Relaxed structures from a DFT study of the asymmetric 46.4° grain boundary (12 -11 5)/(16 -3 -5) (Σ29) in L12 Al3Sc

They can include metastable forms and reference structures, such as a clean host or a free molecule. Learned potentials proposed many of the starting structures, and made any amorphous part.

A form of the boundary (402 Al and 134 Sc atoms), relaxed in r2SCAN:
536
Lattice="12.2598 0 0.0001 -5.4488 23.1975 0.0079 4.0196 -11.0566 32.9525" pbc="T T T"
Sc 6.13 0 0
Al 4.072 2.034 0.068
Al 1.369 13.637 0.144
Sc 2.032 4.074 0.218
Al -0.001 6.117 0.348
Al -0.683 15.692 0.29
Al -2.725 17.724 0.397
Sc 10.226 8.154 0.468
Al 7.502 19.765 0.483
Al 8.174 10.191 0.583
Al 5.454 21.811 0.625
Al 8.858 0.644 0.734
Sc 6.123 12.23 0.727
Al 6.807 2.679 0.794
Al 4.088 14.269 0.844
Al 4.755 4.715 0.903
Sc 2.046 16.31 1.008
Al 2.726 6.752 1.07
Al 0.007 18.363 1.144
Al 0.699 8.805 1.192
Sc -2.041 20.397 1.242
Al -1.353 10.847 1.287
Al -4.094 22.449 1.325
Al 8.856 12.894 1.439
Sc 11.57 1.292 1.487
Al 9.531 3.328 1.542
Sc 7.493 5.361 1.611
Al 6.816 14.916 1.571
Al 5.436 7.379 1.742
Al 4.767 16.949 1.688
Sc 3.422 9.423 1.931
Al 2.736 18.989 1.859
Al 4.08 -0.132 2.045
Al 0.701 21.034 1.978
Al 1.386 11.48 2.05
Sc -0.672 13.542 2.143
Al 2.009 1.94 2.174
Al -0.005 3.967 2.312
Al -2.726 15.571 2.314
Al 10.211 6.023 2.394
Sc 7.5 17.618 2.419
Al 8.182 8.043 2.454
Al 6.148 10.081 2.62
Al 5.445 19.646 2.551
Al 6.807 0.505 2.745
Sc 3.428 21.69 2.75
Sc 4.74 2.543 2.81
Al 4.084 12.072 2.796
Al 2.036 14.127 2.931
Al 2.698 4.601 3.014
Sc 0.684 6.657 3.127
Al -0.002 16.196 3.067
Al -1.323 8.732 3.222
Al -2.034 18.24 3.196
Sc 8.883 10.753 3.327
Al -4.069 20.302 3.276
Al 11.563 -0.825 3.46
Al 9.517 1.195 3.531
Al 7.475 3.212 3.546
Al 6.84 12.734 3.476
Al 5.413 5.244 3.638
Sc 4.759 14.729 3.571
Al 2.705 16.772 3.811
Al 3.393 7.244 3.869
Sc 0.689 18.833 3.941
Al 1.415 9.306 3.973
Al -0.645 11.38 3.966
Al -1.318 20.929 4.023
Sc 1.993 -0.191 4.097
Al -2.693 13.41 4.172
Sc 10.177 3.902 4.313
Al 7.497 15.416 4.33
Al -0.091 1.827 4.36
Al 8.187 5.928 4.42
Sc 6.114 7.909 4.429
Al 5.405 17.43 4.385
Al 3.405 19.423 4.603
Al 4.731 0.379 4.799
Al 4.11 9.893 4.766
Al 1.418 21.489 4.768
Al 2.63 2.473 4.935
Sc 1.979 11.939 4.911
Al 0.045 14.099 4.915
Al 0.603 4.548 5.14
Al 8.936 8.556 5.095
Sc -2.071 16.05 5.141
Al 10.897 6.636 5.172
Al -4.024 18.169 5.244
Al 6.867 10.52 5.34
Sc 6.157 20.203 5.258
Al 5.399 3.074 5.415
Sc 7.426 1.02 5.459
Al 4.817 12.468 5.544
Al 2.693 14.557 5.712
Al 9.539 -0.96 5.824
Sc 3.335 5.035 5.889
Al 1.395 7.176 5.926
Sc -0.557 9.423 6
Al 0.624 16.619 5.99
Al -1.343 18.748 5.998
Al -3.241 20.897 5.985
Sc 7.585 13.18 6.233
Al 5.446 15.137 6.184
Al 8.037 3.729 6.324
Al 6.202 5.791 6.306
Al 12.217 -0.368 6.519
Al 10.09 1.833 6.461
Al -1.049 12.235 6.512
Al 4.167 7.619 6.667
Sc 3.377 17.071 6.694
Al 2.622 0.452 6.809
Al 1.419 19.196 6.751
Sc 4.988 -1.735 6.886
Al 2.305 9.676 6.874
Al 6.178 17.764 6.932
Al 7.133 8.147 7.009
Al 9.114 10.654 6.986
Al 10.464 4.808 7.072
Al 8.057 15.947 7.089
Sc 0.543 2.491 7.179
Al 4.065 19.704 7.179
Al 5.291 1.056 7.497
Al 9.942 7.902 7.499
Sc 5.17 10.162 7.649
Al 2.888 12.437 7.602
Al 7.422 19.945 7.743
Al -2.307 14.164 7.805
Sc 0.602 14.293 7.89
Al 7.819 -1.701 7.963
Sc 5.602 3.783 7.977
Al 0.812 5.315 8.014
Al -1.73 16.832 7.999
Al 5.465 12.894 8.28
Sc 8.065 1.037 8.418
Al 0.561 8.125 8.356
Al 0.56 11.126 8.389
Al -2.204 19.723 8.429
Al 3.266 2.404 8.74
Sc 5.599 15.648 8.786
Al 3.378 -0.652 8.93
Sc 8.128 6.418 8.915
Al 0.864 17.058 8.916
Sc 10.807 -1.851 9.016
Al 8.157 3.718 8.979
Al 3.403 5.319 8.988
Al 10.851 0.96 9.139
Al 7.955 9.463 9.13
Al 3.313 8.174 9.211
Al 5.237 18.401 9.177
Sc 8.114 12.393 9.273
Al 0.572 19.756 9.309
Sc 10.895 3.734 9.604
Al 6.017 -0.62 9.672
Al 10.87 6.581 9.747
Al 3.338 10.942 9.665
Al 3.374 14.017 9.733
Al 8.193 15.259 9.696
Sc 8.102 18.097 9.741
Sc -1.49 9.516 9.834
Al -1.359 12.441 10.003
Al 3.308 16.808 10.046
Al 1.292 -2.112 10.071
Sc 1.28 0.799 10.131
Al 6.053 2.167 10.061
Al 5.98 7.962 10.187
Al 1.366 3.685 10.307
Al 6.081 5.137 10.272
Al 3.237 19.735 10.262
Sc -1.344 15.287 10.43
Al 6.025 10.908 10.496
Al 8.797 -0.657 10.59
Al -1.37 18.135 10.622
Sc 1.332 6.569 10.667
Al 1.289 9.458 10.821
Al 6.101 13.794 10.853
Sc 4.034 -2.233 11.034
Al 8.878 2.118 10.957
Sc 1.319 12.372 11.017
Al 4 0.702 11.237
Al 8.871 5.06 11.216
Al 1.354 15.248 11.249
Al 6.117 16.704 11.227
Al 8.802 7.918 11.3
Al 11.566 -3.569 11.399
Sc 4.027 3.595 11.437
Al 11.543 -0.729 11.547
Al 8.827 10.825 11.516
Al 4.033 6.474 11.642
Sc 1.317 18.121 11.669
Al 11.58 2.109 11.808
Al 8.874 13.661 11.783
Al 6.754 -2.238 11.939
Sc 4.034 9.336 11.867
Al 11.587 4.99 12.046
Al 4.026 12.25 12.071
Al 8.86 16.592 12.055
Sc 6.776 0.595 12.231
Al -0.727 7.888 12.212
Al 1.993 -3.746 12.285
Al -0.712 10.768 12.397
Sc 4.046 15.138 12.372
Al 1.983 -0.84 12.534
Al 6.781 3.498 12.474
Al 4.044 18.035 12.611
Al 2.001 2.031 12.732
Sc 6.767 6.399 12.672
Al -0.691 13.62 12.661
Al 6.768 9.27 12.798
Sc 9.487 -2.286 12.885
Al -0.687 16.514 12.947
Al 2.018 4.919 12.974
Sc 6.772 12.143 13.07
Al 9.512 0.556 13.185
Al 1.995 7.811 13.182
Al 4.729 -3.819 13.252
Sc 9.535 3.427 13.427
Al 1.991 10.693 13.384
Al 6.793 15.028 13.371
Al 4.72 -0.93 13.52
Al 9.511 6.318 13.629
Al 2.003 13.557 13.628
Sc 6.78 17.934 13.643
Al 4.728 1.952 13.752
Sc 9.497 9.194 13.79
Al 12.221 -2.384 13.864
Al 2.019 16.448 13.923
Al 4.727 4.836 13.973
Al 9.513 12.065 14.034
Sc 12.231 0.485 14.112
Al 7.465 -3.871 14.21
Al 4.727 7.721 14.172
Al -0.02 3.355 14.342
Sc -2.726 14.944 14.294
Al 4.726 10.596 14.381
Al 7.459 -1.009 14.489
Sc -0.024 6.24 14.546
Al 4.731 13.474 14.636
Al -2.751 17.83 14.56
Al 7.463 1.874 14.737
Al -0.036 9.125 14.728
Sc 2.684 -2.488 14.819
Al 4.729 16.367 14.916
Al 7.458 4.744 14.955
Sc -0.032 11.996 14.98
Al 2.689 0.396 15.061
Al 10.169 -3.954 15.176
Al 7.457 7.643 15.151
Al -0.019 14.869 15.232
Sc 2.691 3.27 15.286
Al 10.18 -1.077 15.441
Al 7.455 10.506 15.356
Al 2.692 6.156 15.499
Sc -0.03 17.749 15.502
Al 7.464 13.392 15.609
Al 10.192 1.791 15.696
Sc 2.68 9.04 15.706
Al 5.414 -2.566 15.789
Al 10.19 4.679 15.911
Al 2.689 11.917 15.931
Al 7.461 16.269 15.875
Sc 5.414 0.317 16.041
Al 12.899 -4.031 16.142
Al 10.181 7.558 16.105
Sc 2.69 14.792 16.195
Al 5.419 3.195 16.269
Al 10.178 10.435 16.315
Al 12.903 -1.153 16.393
Al 8.14 -5.523 16.478
Sc 5.415 6.076 16.478
Al 0.653 1.718 16.641
Al -2.072 13.306 16.563
Al 5.412 8.957 16.688
Sc 8.141 -2.639 16.762
Al -2.068 16.184 16.815
Al 0.65 4.594 16.851
Sc 5.417 11.835 16.915
Al 8.141 0.235 17.025
Al 0.641 7.473 17.045
Al 3.37 -4.117 17.081
Sc 8.151 3.112 17.25
Al 5.417 14.719 17.167
Al 3.367 -1.24 17.347
Al 0.639 10.361 17.26
Sc 10.86 -5.597 17.455
Al 8.139 5.996 17.458
Al 0.651 13.229 17.516
Al 3.376 1.646 17.6
Al 10.85 -2.717 17.724
Sc 8.14 8.882 17.67
Al 3.374 4.509 17.806
Al 0.662 16.106 17.78
Al 8.142 11.757 17.896
Al 6.102 -4.215 18.041
Sc 10.863 0.156 17.976
Al 3.373 7.408 18.001
Sc 8.147 14.64 18.138
Al 10.867 3.027 18.228
Al 3.368 10.279 18.22
Al 6.099 -1.321 18.321
Al 13.582 -5.678 18.396
Sc 10.854 5.913 18.41
Al 3.372 13.161 18.467
Al 6.104 1.556 18.575
Al 10.851 8.797 18.614
Sc 13.557 -2.791 18.662
Al 3.366 16.024 18.747
Al 6.104 4.432 18.784
Sc -1.4 11.668 18.845
Al 1.317 0.087 18.923
Al 8.812 -4.296 19.033
Al 6.104 7.316 18.984
Al -1.391 14.536 19.093
Sc 1.334 2.958 19.167
Al 6.103 10.2 19.204
Sc 4.051 -5.781 19.314
Al 8.827 -1.405 19.329
Al 1.32 5.834 19.328
Al 6.111 13.082 19.437
Sc 1.296 8.725 19.529
Al 4.038 -2.876 19.585
Al 8.84 1.459 19.572
Al 6.102 15.971 19.704
Al 8.836 4.341 19.775
Al 1.319 11.597 19.771
Sc 4.058 0.01 19.886
Al 11.518 -4.361 20.01
Al 8.813 7.233 19.982
Sc 1.343 14.438 20.071
Al 4.063 2.882 20.158
Al 8.83 10.121 20.224
Al 6.787 -5.883 20.345
Al 11.522 -1.468 20.295
Sc 4.064 5.753 20.284
Al 8.848 12.992 20.422
Al 4.05 8.655 20.482
Sc 6.785 -2.985 20.585
Al 11.543 1.384 20.559
Al 11.558 4.265 20.744
Sc 4.055 11.558 20.726
Al 8.838 15.899 20.671
Al 1.971 -4.44 20.901
Al 6.805 -0.098 20.886
Al -0.756 7.162 20.911
Al 4.077 14.39 21.017
Sc 6.796 2.816 21.09
Al -0.749 10.044 21.148
Al 1.957 -1.509 21.173
Sc 9.514 -5.969 21.287
Al 6.798 5.678 21.314
Al 2.004 1.327 21.44
Al -0.712 12.882 21.409
Sc 6.803 8.558 21.519
Al -0.735 15.722 21.557
Al 4.714 -4.552 21.729
Al 9.477 -3.095 21.707
Al 2.029 4.234 21.656
Al 1.96 7.092 21.74
Al 6.831 11.45 21.719
Sc 9.512 -0.22 21.939
Sc 6.797 14.385 21.922
Al 1.953 10.034 21.999
Al 4.73 -1.641 22.103
Al 9.542 2.695 22.136
Al 12.201 -5.983 22.334
Sc 9.499 5.583 22.289
Al 2.034 12.81 22.366
Sc 12.175 -3.134 22.526
Al 4.806 1.245 22.46
Al 9.465 8.467 22.649
Al 7.594 -7.583 22.694
Al 4.75 7.016 22.684
Al 4.851 4.19 22.769
Sc 9.551 11.353 22.825
Al 7.523 -4.656 22.91
Al 4.778 9.985 22.895
Al 9.539 14.264 22.885
Al 12.189 -0.288 22.953
Sc 12.321 2.636 23.122
Sc 2.729 -5.944 23.216
Al 7.457 -1.865 23.223
Al -0.039 5.571 23.209
Al 2.638 -3.107 23.26
Al 7.493 1.21 23.291
Al 4.813 12.773 23.284
Sc -0.064 8.418 23.352
Al 10.259 -7.603 23.647
Sc 2.717 -0.241 23.683
Al 7.518 3.979 23.745
Al 5.593 -6.249 23.78
Al 2.876 2.689 23.826
Al -0.02 11.192 23.817
Sc 0.024 14.003 23.94
Al 9.967 -4.906 24.041
Sc 2.703 5.734 24.042
Al 7.428 6.834 23.968
Al 2.674 8.435 23.977
Al 7.453 12.804 24.027
Sc 5.232 -3.496 24.17
Al 7.565 9.748 24.216
Al 13.035 -7.571 24.527
Sc 2.766 11.115 24.538
Al 10.271 1.027 24.568
Al 10.27 4.027 24.6
Al 5.366 -0.742 24.676
Al 10.019 6.838 24.942
Al 12.561 -4.68 24.957
Sc 5.229 8.37 24.979
Al 3.012 13.853 24.994
Sc 10.229 -2.141 25.066
Al 3.409 -7.793 25.214
Al 13.138 -2.012 25.151
Sc 5.661 1.991 25.307
Al 7.942 -0.285 25.355
Al 0.889 4.25 25.457
Al 5.54 11.096 25.46
Al 6.765 -7.552 25.777
Sc 10.288 9.662 25.777
Al 2.774 -3.795 25.867
Al 3.698 4.005 25.948
Al 0.366 7.344 25.885
Al 4.653 -5.612 26.024
Al 1.717 1.498 25.971
Al 8.526 2.476 26.082
Al 8.209 11.7 26.148
Sc 5.843 13.887 26.07
Al 9.412 -7.044 26.205
Sc 7.454 -4.918 26.263
Al 6.664 4.533 26.289
Al 11.88 -0.082 26.445
Al -1.386 12.52 26.437
Al 0.741 10.319 26.495
Al 2.793 8.424 26.632
Sc 3.246 -1.027 26.723
Al 4.629 6.361 26.65
Al 5.385 -2.985 26.772
Al 14.072 -8.745 26.971
Al 12.174 -6.596 26.958
Al 10.207 -4.467 26.966
Sc 11.388 2.73 26.956
Al 9.436 4.976 27.03
Sc 7.496 7.117 27.067
Al 1.292 13.112 27.132
Al 8.138 -2.405 27.245
Al 6.014 -0.316 27.412
Al 5.432 9.078 27.542
Sc 3.405 11.132 27.497
Al 3.964 1.632 27.616
Sc 4.674 -8.051 27.698
Al 14.854 -6.016 27.713
Sc 12.902 -3.898 27.815
Al -0.066 5.516 27.785
Al 10.228 7.605 27.816
Al 1.895 3.596 27.862
Al 10.786 -1.947 28.042
Sc 8.852 0.213 28.046
Al 8.201 9.679 28.022
Al 9.412 -9.337 28.189
Al 6.721 2.259 28.19
Al 6.1 11.773 28.158
Al 7.426 -7.271 28.353
Sc 4.717 4.243 28.527
Al 2.644 6.224 28.536
Al 5.426 -5.278 28.571
Al 3.333 -3.264 28.626
Sc 0.654 8.251 28.643
Al 10.922 10.326 28.596
Al 13.524 -1.258 28.785
Al 12.149 -8.777 28.934
Sc 8.838 12.343 28.859
Sc 10.142 -6.681 29.016
Al 11.476 0.773 28.99
Al 9.416 2.846 28.984
Al 8.126 -4.62 29.145
Al 7.438 4.908 29.087
Al 5.418 6.908 29.318
Sc 6.072 -2.577 29.385
Al 3.356 8.941 29.41
Al 1.314 10.957 29.425
Al 3.991 -0.582 29.48
Al -0.732 12.978 29.497
Sc 1.948 1.399 29.629
Al 14.9 -8.15 29.681
Al 12.154 3.421 29.735
Al 12.865 -6.088 29.76
Sc 10.147 5.495 29.83
Al 10.833 -4.044 29.89
Al 8.133 7.551 29.942
Al 8.795 -1.975 30.025
Sc 6.091 9.609 30.147
Sc 7.403 -9.537 30.206
Al 6.747 0.08 30.16
Al 4.024 11.647 30.211
Al 4.683 2.071 30.336
Al 5.386 -7.494 30.405
Sc 3.33 -5.466 30.537
Al 2.649 4.109 30.503
Al 13.557 -3.419 30.642
Al 0.62 6.129 30.562
Al 10.836 8.185 30.644
Sc 11.503 -1.39 30.813
Al 8.822 10.212 30.782
Al 9.445 0.672 30.906
Al 6.751 12.284 30.911
Al 10.13 -8.882 30.978
Sc 7.409 2.729 31.025
Al 8.095 -6.837 31.097
Al 5.395 4.773 31.214
Al 6.064 -4.797 31.268
Sc 3.337 6.791 31.345
Al 4.014 -2.763 31.385
Al 1.3 8.824 31.414
Al 1.974 -0.741 31.517
Sc -0.739 10.86 31.469
Al 14.925 -10.297 31.631
Sc 12.872 -8.245 31.714
Al 12.184 1.305 31.669
Al 10.824 -6.21 31.812
Al 10.132 3.347 31.764
Sc 8.785 -4.157 31.948
Al 8.105 5.4 31.887
Al 6.743 -2.117 32.112
Al 6.076 7.437 32.053
Sc 4.708 -0.078 32.229
Al 4.024 9.473 32.162
Al 1.973 11.509 32.222
Al 5.377 -9.658 32.331
Al 2.657 1.961 32.373
Al 3.329 -7.613 32.474
Sc 0.605 3.999 32.488
Al 13.556 -5.572 32.559
Al 10.832 6.035 32.608
Al 11.514 -3.54 32.666
Sc 8.799 8.078 32.739
Al 9.461 -1.485 32.812
Al 6.759 10.118 32.888
Al 7.425 0.542 32.953
